Relaxed structures from a DFT study of the Si vacancy at the Si core of the Frank partial of vacancy type in SiC (P63mc)

They can include metastable forms and reference structures, such as a clean host or a free molecule. Learned potentials proposed many of the starting structures, and made any amorphous part.

The defect in the dipole's cell (C360Si359, charge -2), relaxed in r2SCAN:
719
Lattice="15.9459 -19.0004 0.0069 16.0182 19.0004 0.1043 0 0 12.3107" pbc="T T T"
Si 21.27 -10.86 0.046
C 15.937 -9.075 0.031
Si 19.479 -8.413 0.049
C 14.193 -6.495 0.05
C 21.259 -8.97 0.056
Si 24.796 -7.984 0.071
C 19.488 -6.528 0.071
C 24.798 -6.107 0.072
Si 15.981 -5.928 0.067
Si 21.247 -5.817 0.072
C 16.024 -4.059 0.101
C 21.267 -3.961 0.091
C 10.704 -3.715 0.066
Si 17.792 -3.43 0.107
Si 12.544 -3.339 0.101
C 17.854 -1.56 0.144
Si 21.357 -0.903 0.124
C 8.986 2.874 0.118
C 19.481 3.418 0.146
Si 21.256 3.944 0.141
Si 16.026 4.06 0.148
C 10.686 5.621 0.115
Si 7.12 5.766 0.066
C 21.277 5.819 0.107
C 16.005 5.937 0.12
Si 12.454 6.395 0.117
Si 17.771 6.567 0.112
C 7.131 7.675 0.065
C 12.464 8.276 0.095
C 17.767 8.462 0.09
Si 10.657 8.717 0.087
Si 15.991 9.085 0.09
C 10.659 10.603 0.069
C 12.68 -1.512 0.183
Si 10.973 -0.867 0.233
Si 16.122 -0.932 0.156
C 16.108 0.934 0.185
C 21.234 0.918 0.246
Si 19.523 1.546 0.193
Si 14.379 1.555 0.202
C 14.284 3.418 0.159
Si 10.729 3.76 0.152
C 11.034 0.923 0.29
Si 9.216 1.03 0.395
Si 6.357 0.23 1.223
C 4.499 -0.357 1.346
C 7.998 -3.326 1.407
C 2.636 -2.904 1.446
Si 4.461 -2.309 1.419
C 25.472 0.097 1.397
Si 0.803 0.325 1.43
C 16.797 -16.75 1.473
C 18.625 -14.194 1.521
C 13.238 -14.054 1.504
Si 15.031 -13.494 1.515
Si 20.411 -13.505 1.547
C 15.043 -11.575 1.543
C 9.728 -11.139 1.52
Si 13.28 -10.843 1.537
C 7.945 -8.412 1.503
Si 11.511 -8.166 1.539
C 6.166 -5.687 1.478
Si 7.971 -5.237 1.463
C 30.923 -0.301 1.546
Si 27.266 0.476 1.509
C 6.352 2.293 1.48
Si 2.671 2.883 1.471
C 20.407 -11.573 1.573
Si 18.612 -10.984 1.561
C 18.602 -9.085 1.58
C 13.264 -8.946 1.555
C 23.928 -8.712 1.6
Si 16.832 -8.452 1.576
Si 22.131 -8.251 1.595
C 16.845 -6.564 1.602
C 22.141 -6.371 1.608
C 11.516 -6.279 1.556
Si 18.614 -5.92 1.611
Si 13.336 -5.838 1.59
Si 23.885 -5.567 1.598
C 18.646 -4.053 1.638
C 13.391 -3.987 1.635
C 23.885 -3.698 1.594
Si 15.177 -3.417 1.646
Si 20.406 -3.376 1.638
Si 9.815 -3.015 1.608
C 29.124 -2.912 1.571
Si 25.46 -2.611 1.57
C 27.394 2.479 1.574
Si 29.196 3.008 1.583
Si 8.037 3.321 1.63
Si 23.891 3.682 1.597
C 8.031 5.234 1.616
C 23.937 5.568 1.6
Si 25.747 5.945 1.607
Si 9.776 6.121 1.644
Si 20.421 6.481 1.641
C 9.797 8.007 1.627
Si 7.983 8.408 1.604
C 15.118 8.435 1.633
C 20.419 8.372 1.622
Si 23.996 8.688 1.611
Si 13.324 8.967 1.629
Si 18.659 9.068 1.624
C 13.313 10.87 1.608
C 18.645 10.97 1.607
Si 11.504 11.353 1.602
Si 22.205 11.396 1.603
Si 16.862 11.635 1.604
C 11.49 13.279 1.589
C 16.848 13.557 1.585
Si 13.222 14.122 1.583
Si 18.644 14.17 1.577
Si 14.984 16.763 1.559
C 15.262 -1.552 1.692
C 20.482 -1.527 1.679
Si 13.54 -0.913 1.72
Si 18.732 -0.934 1.685
C 18.682 0.931 1.733
Si 16.952 1.563 1.722
C 11.672 3.331 1.702
C 22.095 3.303 1.678
C 16.886 3.442 1.689
Si 13.404 4.001 1.692
Si 18.64 4.049 1.681
C 13.366 5.855 1.66
C 18.638 5.928 1.654
Si 15.122 6.547 1.655
C 9.943 -1.18 1.8
C 13.555 0.931 1.751
Si 22.203 1.429 1.787
Si 11.819 1.514 1.804
C 8.758 -0.068 2.045
C 7.281 -0.562 2.611
Si 24.502 0.907 2.784
Si 7.181 -2.517 2.901
Si 3.573 0.307 2.919
C 14.063 -16.695 3.014
Si 15.883 -16.098 3.018
C 15.922 -14.172 3.049
Si 12.369 -13.335 3.047
Si 8.846 -7.872 3.041
C 8.831 -5.966 3.02
Si 5.316 -4.958 3.009
C 5.349 -3.01 2.969
C 1.734 -0.323 2.959
C 3.595 2.241 3.001
Si 5.408 2.916 3.027
Si 17.717 -13.55 3.063
C 17.722 -11.631 3.092
C 12.378 -11.411 3.072
Si 15.943 -10.971 3.087
Si 21.27 -10.86 3.118
Si 10.632 -10.601 3.061
C 15.937 -9.075 3.107
C 21.26 -8.969 3.123
C 10.598 -8.701 3.071
Si 14.177 -8.374 3.1
Si 19.479 -8.413 3.124
Si 24.795 -7.983 3.13
C 14.193 -6.494 3.126
C 19.489 -6.528 3.146
C 24.797 -6.105 3.124
Si 15.981 -5.928 3.143
Si 10.658 -5.583 3.095
Si 26.494 -5.162 3.112
C 10.704 -3.715 3.143
Si 23.006 -3.175 3.14
C 26.457 -3.176 3.097
Si 28.178 -2.283 3.109
C 28.141 -0.268 3.077
Si 29.993 0.355 3.093
C 24.691 2.9 3.087
Si 26.521 3.233 3.113
C 5.388 4.883 3.079
C 26.59 5.186 3.141
Si 7.12 5.766 3.142
Si 23.082 6.277 3.138
C 7.131 7.675 3.14
C 23.08 8.167 3.147
C 10.658 10.603 3.138
C 21.307 10.829 3.144
C 15.975 10.988 3.146
Si 14.175 11.574 3.142
Si 19.543 11.576 3.142
C 14.153 13.511 3.123
C 19.533 13.499 3.121
Si 15.935 14.194 3.12
C 15.916 16.12 3.1
Si 17.736 16.751 3.087
Si 21.247 -5.817 3.15
C 16.024 -4.058 3.178
C 21.269 -3.962 3.168
Si 17.793 -3.43 3.182
Si 12.543 -3.339 3.178
C 17.856 -1.559 3.219
Si 16.123 -0.933 3.231
Si 21.359 -0.908 3.244
C 8.986 2.874 3.195
C 14.285 3.418 3.235
C 19.485 3.419 3.224
Si 10.729 3.761 3.228
Si 21.259 3.945 3.208
Si 16.028 4.061 3.224
C 10.686 5.621 3.191
C 21.279 5.819 3.179
C 16.005 5.937 3.197
Si 12.454 6.395 3.194
Si 17.771 6.567 3.189
C 12.463 8.276 3.172
C 17.767 8.462 3.167
Si 10.656 8.717 3.162
Si 21.327 8.931 3.155
Si 15.991 9.085 3.167
C 12.679 -1.512 3.26
C 23.094 -1.357 3.26
Si 10.973 -0.867 3.309
C 16.111 0.934 3.261
C 21.287 0.926 3.338
Si 19.549 1.549 3.273
Si 14.381 1.555 3.278
C 11.034 0.923 3.367
Si 9.216 1.03 3.472
Si 6.357 0.23 4.301
C 4.499 -0.358 4.424
Si 7.97 -5.237 4.541
C 7.998 -3.326 4.485
C 2.636 -2.905 4.524
Si 4.461 -2.31 4.497
Si 0.803 0.324 4.511
C 25.298 0.394 4.497
Si 2.671 2.882 4.549
C 16.796 -16.751 4.551
C 18.625 -14.194 4.598
C 13.237 -14.052 4.582
Si 15.032 -13.495 4.591
Si 20.411 -13.506 4.624
C 15.044 -11.575 4.62
C 20.407 -11.574 4.648
C 9.73 -11.131 4.598
Si 18.612 -10.986 4.638
Si 13.282 -10.839 4.613
C 13.264 -8.943 4.631
C 7.945 -8.41 4.58
Si 11.511 -8.164 4.616
C 11.516 -6.278 4.633
C 6.166 -5.687 4.555
C 29.122 -2.922 4.649
C 30.923 -0.305 4.631
Si 27.204 0.502 4.586
C 6.352 2.293 4.557
Si 23.891 3.71 4.636
C 11.486 13.274 4.645
Si 14.983 16.759 4.638
C 18.602 -9.087 4.656
C 23.929 -8.717 4.671
Si 16.831 -8.453 4.653
Si 22.121 -8.277 4.67
C 16.844 -6.565 4.679
C 22.12 -6.415 4.685
Si 18.612 -5.925 4.687
Si 13.336 -5.838 4.667
Si 23.863 -5.667 4.675
C 18.642 -4.057 4.715
C 13.39 -3.987 4.712
C 23.843 -3.863 4.673
Si 15.176 -3.417 4.722
Si 20.397 -3.381 4.711
Si 9.815 -3.015 4.686
Si 25.481 -2.926 4.689
Si 24.171 -1.101 4.678
C 27.379 2.489 4.653
Si 29.191 3.009 4.658
Si 8.037 3.32 4.708
C 8.031 5.233 4.693
C 23.939 5.586 4.66
C 13.367 5.854 4.736
C 18.639 5.927 4.731
Si 25.752 5.958 4.679
Si 9.777 6.119 4.721
Si 15.123 6.546 4.732
Si 20.422 6.484 4.715
C 9.799 8.004 4.703
Si 7.985 8.404 4.679
C 15.119 8.434 4.71
C 20.42 8.373 4.698
Si 23.996 8.691 4.686
Si 13.325 8.964 4.707
Si 18.66 9.068 4.701
C 13.314 10.867 4.683
C 18.645 10.97 4.684
Si 11.504 11.346 4.668
Si 22.205 11.397 4.68
Si 16.862 11.634 4.681
C 16.847 13.556 4.662
Si 13.22 14.114 4.657
Si 18.643 14.169 4.655
C 15.261 -1.553 4.767
C 20.445 -1.529 4.771
Si 13.539 -0.913 4.795
Si 18.709 -0.932 4.768
C 13.554 0.931 4.827
C 18.685 0.933 4.806
Si 16.953 1.564 4.795
C 11.672 3.331 4.779
C 22.091 3.334 4.764
C 16.887 3.443 4.766
Si 13.404 4 4.769
Si 18.641 4.048 4.759
C 9.943 -1.18 4.877
Si 11.819 1.514 4.88
Si 22.17 1.486 4.933
C 8.758 -0.068 5.122
C 7.281 -0.562 5.689
Si 24.493 1.24 5.936
C 5.349 -3.01 6.046
Si 7.181 -2.517 5.978
C 1.734 -0.325 6.037
Si 3.573 0.306 5.997
C 14.053 -16.698 6.09
Si 15.879 -16.101 6.095
C 15.92 -14.174 6.126
Si 17.717 -13.552 6.14
Si 12.382 -13.316 6.125
C 12.385 -11.399 6.15
Si 10.635 -10.595 6.138
C 10.599 -8.697 6.149
Si 8.846 -7.872 6.119
C 8.831 -5.966 6.098
Si 5.316 -4.958 6.086
C 28.084 -0.28 6.145
C 3.594 2.241 6.079
Si 5.408 2.916 6.105
C 17.722 -11.632 6.17
Si 15.943 -10.971 6.164
Si 21.269 -10.868 6.197
C 15.936 -9.075 6.185
C 21.256 -8.982 6.204
Si 14.177 -8.374 6.177
Si 19.476 -8.422 6.202
Si 24.8 -8.012 6.214
C 14.192 -6.494 6.204
C 19.481 -6.538 6.225
C 24.803 -6.147 6.211
Si 15.979 -5.929 6.221
Si 21.237 -5.846 6.227
Si 10.658 -5.583 6.172
Si 26.52 -5.231 6.211
C 21.248 -3.988 6.247
C 10.704 -3.716 6.221
Si 22.989 -3.296 6.218
C 26.502 -3.315 6.21
Si 28.167 -2.323 6.187
C 23.128 -1.412 6.242
Si 29.972 0.35 6.165
C 24.705 3.064 6.184
Si 26.546 3.294 6.196
C 5.388 4.882 6.157
C 26.606 5.223 6.219
Si 7.121 5.764 6.22
Si 23.082 6.285 6.215
C 7.133 7.673 6.217
C 23.082 8.171 6.224
C 12.468 8.27 6.25
C 17.769 8.462 6.245
Si 10.662 8.709 6.238
Si 21.327 8.932 6.233
Si 15.993 9.083 6.244
C 10.667 10.591 6.215
C 21.307 10.83 6.222
C 15.975 10.986 6.224
Si 14.175 11.567 6.22
Si 19.543 11.576 6.219
C 14.15 13.504 6.2
C 19.532 13.499 6.198
Si 15.933 14.19 6.197
C 15.915 16.117 6.178
Si 17.735 16.749 6.165
C 16.021 -4.06 6.256
Si 17.788 -3.432 6.259
Si 12.543 -3.339 6.255
C 17.842 -1.561 6.3
C 12.678 -1.512 6.336
Si 16.114 -0.933 6.31
Si 21.334 -0.915 6.306
C 16.107 0.934 6.334
C 8.986 2.874 6.272
C 14.284 3.418 6.312
C 19.486 3.418 6.303
Si 10.729 3.76 6.306
Si 21.253 3.965 6.295
Si 16.027 4.06 6.301
C 10.687 5.62 6.268
C 21.277 5.831 6.259
C 16.006 5.936 6.274
Si 12.456 6.391 6.271
Si 17.773 6.567 6.267
Si 10.972 -0.867 6.387
C 11.034 0.923 6.444
C 21.257 0.914 6.434
Si 19.528 1.545 6.359
Si 14.378 1.556 6.354
Si 9.216 1.03 6.55
Si 6.357 0.229 7.378
C 4.5 -0.358 7.501
C 16.793 -16.753 7.628
C 6.166 -5.688 7.633
Si 7.97 -5.238 7.619
C 7.998 -3.326 7.562
C 2.636 -2.906 7.601
Si 4.461 -2.31 7.574
Si 0.798 0.322 7.585
C 25.255 0.454 7.553
C 6.352 2.293 7.635
Si 2.669 2.881 7.626
C 18.624 -14.196 7.676
C 13.239 -14.048 7.66
Si 15.034 -13.494 7.67
Si 20.41 -13.508 7.703
C 15.045 -11.574 7.698
C 20.407 -11.577 7.728
C 9.734 -11.123 7.676
Si 18.611 -10.988 7.717
Si 13.285 -10.835 7.693
C 18.6 -9.09 7.735
C 13.265 -8.94 7.71
Si 16.83 -8.455 7.732
C 7.944 -8.411 7.659
Si 22.121 -8.287 7.75
Si 11.511 -8.164 7.695
C 11.515 -6.278 7.712
Si 13.335 -5.839 7.746
Si 25.494 -2.954 7.748
C 29.123 -2.93 7.727
Si 24.207 -1.096 7.713
C 30.911 -0.308 7.702
Si 27.182 0.516 7.659
C 27.375 2.504 7.729
Si 29.191 3.013 7.737
Si 23.883 3.76 7.745
C 11.498 13.234 7.745
C 16.846 13.555 7.74
Si 13.22 14.102 7.738
Si 18.643 14.168 7.733
Si 14.981 16.755 7.715
C 23.929 -8.728 7.755
C 16.841 -6.567 7.757
C 22.118 -6.424 7.764
Si 18.608 -5.929 7.766
Si 23.869 -5.692 7.756
C 18.635 -4.061 7.793
C 13.389 -3.988 7.79
C 23.846 -3.883 7.754
Si 15.174 -3.418 7.8
Si 20.389 -3.396 7.793
Si 9.815 -3.015 7.764
C 15.254 -1.553 7.846
C 20.456 -1.544 7.831
Si 18.707 -0.936 7.839
Si 8.037 3.32 7.786
C 22.091 3.342 7.84
C 16.885 3.443 7.844
Si 13.404 4 7.847
Si 18.639 4.049 7.839
C 8.031 5.233 7.772
C 23.938 5.615 7.752
C 13.368 5.853 7.815
C 18.64 5.928 7.81
Si 25.756 5.972 7.762
Si 9.779 6.118 7.8
Si 15.125 6.544 7.81
Si 20.422 6.488 7.798
C 9.802 8.003 7.782
Si 7.986 8.397 7.76
C 15.123 8.43 7.788
C 20.421 8.376 7.777
Si 23.996 8.69 7.768
Si 13.33 8.957 7.785
Si 18.66 9.068 7.78
C 13.321 10.856 7.763
C 18.645 10.97 7.762
Si 11.511 11.324 7.757
Si 22.205 11.396 7.759
Si 16.861 11.633 7.76
Si 13.535 -0.913 7.874
C 13.553 0.931 7.904
C 18.666 0.928 7.884
Si 16.941 1.563 7.873
C 11.671 3.331 7.857
C 9.944 -1.18 7.955
Si 11.818 1.514 7.958
Si 22.153 1.49 8.017
C 8.759 -0.068 8.2
C 7.281 -0.562 8.766
C 5.349 -3.01 9.124
Si 7.181 -2.517 9.056
C 1.734 -0.325 9.111
Si 3.573 0.306 9.073
Si 24.464 1.242 9.072
C 14.052 -16.698 9.166
Si 15.878 -16.101 9.173
C 15.92 -14.174 9.205
Si 17.716 -13.552 9.219
Si 12.381 -13.317 9.204
C 17.722 -11.633 9.249
C 12.385 -11.399 9.227
Si 15.943 -10.971 9.244
Si 10.635 -10.595 9.22
C 10.599 -8.697 9.229
Si 8.846 -7.872 9.198
C 8.831 -5.966 9.176
Si 5.316 -4.958 9.164
C 23.128 -1.414 9.231
C 28.078 -0.278 9.212
Si 29.969 0.35 9.238
C 3.594 2.241 9.156
Si 5.408 2.916 9.183
C 5.388 4.882 9.235
Si 17.736 16.749 9.242
Si 21.269 -10.868 9.277
C 15.936 -9.076 9.264
C 21.256 -8.982 9.285
Si 14.177 -8.374 9.258
Si 19.476 -8.422 9.281
Si 24.8 -8.012 9.299
C 14.192 -6.495 9.283
C 19.48 -6.538 9.302
C 24.803 -6.147 9.298
Si 15.979 -5.929 9.3
Si 21.237 -5.846 9.306
Si 10.658 -5.583 9.251
Si 26.52 -5.231 9.292
C 16.02 -4.06 9.334
C 21.247 -3.988 9.324
C 10.704 -3.715 9.299
Si 17.787 -3.432 9.339
Si 12.543 -3.339 9.334
Si 22.989 -3.295 9.291
C 26.502 -3.315 9.28
Si 28.166 -2.322 9.259
C 24.704 3.064 9.268
Si 26.544 3.292 9.281
C 26.606 5.222 9.297
C 10.687 5.62 9.347
Si 7.121 5.764 9.299
C 21.277 5.829 9.34
Si 23.084 6.279 9.311
Si 12.457 6.391 9.35
Si 17.772 6.567 9.345
C 7.133 7.673 9.298
C 23.082 8.168 9.309
C 12.468 8.27 9.328
C 17.768 8.462 9.323
Si 10.662 8.709 9.32
Si 21.328 8.931 9.314
Si 15.993 9.083 9.323
C 10.667 10.59 9.302
C 21.307 10.829 9.3
C 15.976 10.986 9.303
Si 14.175 11.567 9.299
Si 19.543 11.576 9.298
C 14.15 13.504 9.282
C 19.532 13.499 9.276
Si 15.933 14.19 9.276
C 15.916 16.117 9.255
C 17.84 -1.562 9.37
C 12.679 -1.512 9.416
Si 16.112 -0.932 9.385
Si 21.329 -0.918 9.372
C 16.103 0.934 9.414
Si 19.512 1.543 9.433
Si 14.375 1.556 9.433
C 8.986 2.874 9.351
C 14.283 3.418 9.391
C 19.483 3.417 9.38
Si 10.729 3.76 9.384
Si 21.253 3.961 9.379
Si 16.026 4.06 9.38
C 16.006 5.936 9.353
Si 10.973 -0.867 9.466
C 11.034 0.923 9.523
C 21.224 0.906 9.492
Si 9.216 1.03 9.628
Si 6.357 0.23 10.456
C 7.998 -3.326 10.64
C 4.499 -0.358 10.578
C 25.273 0.411 10.617
C 16.796 -16.752 10.704
C 13.237 -14.052 10.737
Si 15.032 -13.495 10.749
C 7.945 -8.411 10.737
C 6.166 -5.688 10.711
Si 7.971 -5.237 10.697
C 2.636 -2.905 10.679
Si 4.461 -2.31 10.652
Si 0.802 0.324 10.659
Si 27.187 0.502 10.739
C 6.352 2.292 10.713
Si 2.671 2.882 10.703
C 18.625 -14.194 10.754
Si 20.411 -13.506 10.781
C 15.044 -11.575 10.777
C 20.407 -11.574 10.808
C 9.73 -11.133 10.754
Si 18.611 -10.986 10.796
Si 13.282 -10.839 10.772
C 18.602 -9.087 10.815
C 13.264 -8.943 10.79
C 23.929 -8.718 10.839
Si 16.831 -8.454 10.81
Si 22.121 -8.277 10.829
Si 11.511 -8.164 10.774
C 16.843 -6.566 10.836
C 22.12 -6.414 10.843
C 11.516 -6.278 10.79
Si 18.611 -5.925 10.846
Si 13.336 -5.838 10.824
Si 23.864 -5.665 10.836
C 23.845 -3.861 10.834
Si 9.815 -3.015 10.842
Si 25.483 -2.922 10.806
C 29.123 -2.922 10.804
Si 24.161 -1.098 10.753
C 30.922 -0.305 10.772
C 27.376 2.49 10.805
Si 29.189 3.008 10.817
C 23.941 5.575 10.847
Si 25.752 5.955 10.845
Si 7.985 8.403 10.84
Si 23.996 8.689 10.848
C 13.315 10.866 10.842
C 18.645 10.969 10.84
Si 11.505 11.344 10.845
Si 22.205 11.396 10.837
Si 16.862 11.634 10.838
C 11.488 13.27 10.842
C 16.847 13.556 10.818
Si 13.22 14.113 10.819
Si 18.644 14.169 10.811
Si 14.983 16.759 10.79
C 18.639 -4.059 10.871
C 13.39 -3.987 10.869
Si 15.176 -3.417 10.879
Si 20.393 -3.383 10.874
C 15.261 -1.552 10.926
C 20.438 -1.535 10.896
Si 18.704 -0.933 10.912
Si 8.037 3.32 10.864
C 11.672 3.331 10.935
C 22.09 3.321 10.913
C 16.883 3.443 10.921
Si 23.888 3.694 10.854
Si 13.404 4 10.926
Si 18.638 4.049 10.916
C 8.031 5.233 10.85
C 13.367 5.854 10.894
C 18.638 5.928 10.887
Si 9.777 6.119 10.878
Si 15.123 6.545 10.888
Si 20.421 6.484 10.879
C 9.799 8.004 10.861
C 15.119 8.434 10.866
C 20.42 8.373 10.857
Si 13.326 8.963 10.863
Si 18.659 9.068 10.858
C 9.944 -1.179 11.033
Si 13.539 -0.913 10.953
C 13.554 0.931 10.984
C 18.66 0.93 10.963
Si 11.819 1.514 11.037
Si 22.166 1.456 11.049
Si 16.939 1.564 10.952
C 8.759 -0.068 11.278
C 7.281 -0.562 11.844
Si 7.181 -2.517 12.134
C 14.062 -16.695 12.243
Si 15.882 -16.098 12.25
Si 5.316 -4.958 12.242
C 5.349 -3.01 12.202
C 23.082 -1.352 12.204
C 1.733 -0.324 12.189
Si 3.573 0.307 12.151
Si 24.481 0.977 12.239
C 3.595 2.241 12.234
C 15.921 -14.172 12.283
Si 17.717 -13.551 12.297
Si 12.37 -13.334 12.281
C 17.722 -11.631 12.327
C 12.378 -11.41 12.305
Si 15.943 -10.971 12.321
Si 10.632 -10.601 12.297
C 10.598 -8.701 12.306
Si 14.177 -8.375 12.335
Si 8.846 -7.872 12.276
C 8.831 -5.966 12.253
Si 10.658 -5.583 12.328
Si 28.178 -2.285 12.335
C 28.14 -0.27 12.279
Si 29.991 0.355 12.309
Si 5.408 2.916 12.26
C 5.388 4.883 12.313
C 15.916 16.12 12.332
Si 17.736 16.751 12.32
Si 26.498 -5.167 12.385
Si 23.003 -3.175 12.363
C 26.466 -3.193 12.38
C 24.698 2.915 12.38
Si 26.53 3.238 12.364
C 26.592 5.188 12.375
Si 23.083 6.271 12.386
C 23.081 8.164 12.385
Si 21.328 8.93 12.391
C 21.308 10.828 12.378
C 15.975 10.988 12.38
Si 14.175 11.573 12.377
Si 19.543 11.576 12.375
C 14.153 13.51 12.359
C 19.533 13.499 12.354
Si 15.934 14.194 12.353
